Relaxed point defects in LiAg3Ta4O12 (R3c)

Each is one defect in a periodic cell, named by the atoms that it adds and removes. Nearby atoms may have rearranged, and its site needn't be the most stable one. Unless it was free, the lattice is the bulk crystal's, which may come from another functional.

One O vacancy (Ag12Li4O47Ta16), relaxed in r2SCAN:
79
Lattice="5.476 9.4847 0 0 -18.9694 0 5.476 3.1616 -9.2024" pbc="T T T"
Ta 5.514 -6.274 -9.095
Ta 8.158 -1.499 -9.103
Ta 5.458 3.163 -9.075
Ta 8.24 7.917 -9.091
O 6.613 -10.506 -8.134
O 5.83 -7.934 -8.078
O 9.376 -5.765 -8.132
O 6.59 -5.055 -8.133
O 8.625 -3.164 -8.127
O 9.396 -0.465 -8.079
O 9.387 3.646 -8.06
O 6.688 4.244 -8.075
O 9.406 9.021 -8.054
Ag 5.55 -12.638 -8.024
O 6.621 -1.21 -8.004
O 5.787 1.563 -8.035
Ag 8.195 1.59 -7.957
O 8.601 6.351 -7.998
Li 5.473 -3.129 -7.379
Ag 8.066 -7.335 -7.057
Ta 8.267 -4.558 -6.883
Ta 5.484 -9.487 -6.768
Ta 5.437 0.012 -6.791
Ta 8.25 4.701 -6.802
O 5.063 -11.15 -5.814
O 4.282 -8.366 -5.764
O 4.348 -4.298 -5.793
O 6.98 -3.609 -5.83
O 5.109 -1.68 -5.805
O 7.018 0.483 -5.756
O 4.244 -13.887 -5.714
Ag 8.193 -1.558 -5.656
O 4.278 1.02 -5.672
O 7.78 3.161 -5.738
O 6.974 5.785 -5.748
Ag 8.213 7.82 -5.731
O 6.984 -9.193 -5.636
Ag 6.174 -6.212 -5.552
Li 5.733 3.3 -5.094
Ta 2.791 -7.921 -4.519
Ta 5.421 -3.153 -4.453
Ta 5.495 6.366 -4.497
Ta 2.704 1.463 -4.349
Ag 2.709 -14.314 -3.594
O 3.884 -12.194 -3.459
O 3.958 -6.808 -3.469
O 6.661 -2.077 -3.463
O 6.63 2.118 -3.527
O 3.911 2.658 -3.512
O 5.777 4.67 -3.518
O 3.129 -9.474 -3.426
O 6.64 -7.58 -3.353
Ag 2.703 -4.782 -3.409
O 5.828 -4.775 -3.449
O 3.881 -2.738 -3.426
O 3.148 -0.142 -3.445
Ag 5.547 -0.002 -3.41
O 6.609 7.426 -3.426
Li 5.429 -9.362 -2.755
Ta 2.745 -11.106 -2.193
Ta 5.486 3.149 -2.186
Ta 5.431 -6.273 -2.148
Ta 2.765 -1.595 -2.135
O 4.32 -10.56 -1.217
O 5.108 -7.962 -1.213
O 2.286 -3.207 -1.155
O 1.493 -0.474 -1.214
O 5.076 1.509 -1.234
O 4.229 4.234 -1.178
O 1.52 -15.323 -1.118
O 2.308 -12.646 -1.137
O 1.509 -10.011 -1.145
Ag 2.712 -7.914 -1.143
O 1.515 -5.855 -1.141
O 4.249 -5.206 -1.143
O 4.279 -1.209 -1.085
Ag 5.391 6.302 -1.105
Ag 2.72 1.598 -1.041
Li 0.367 -12.415 -0.45
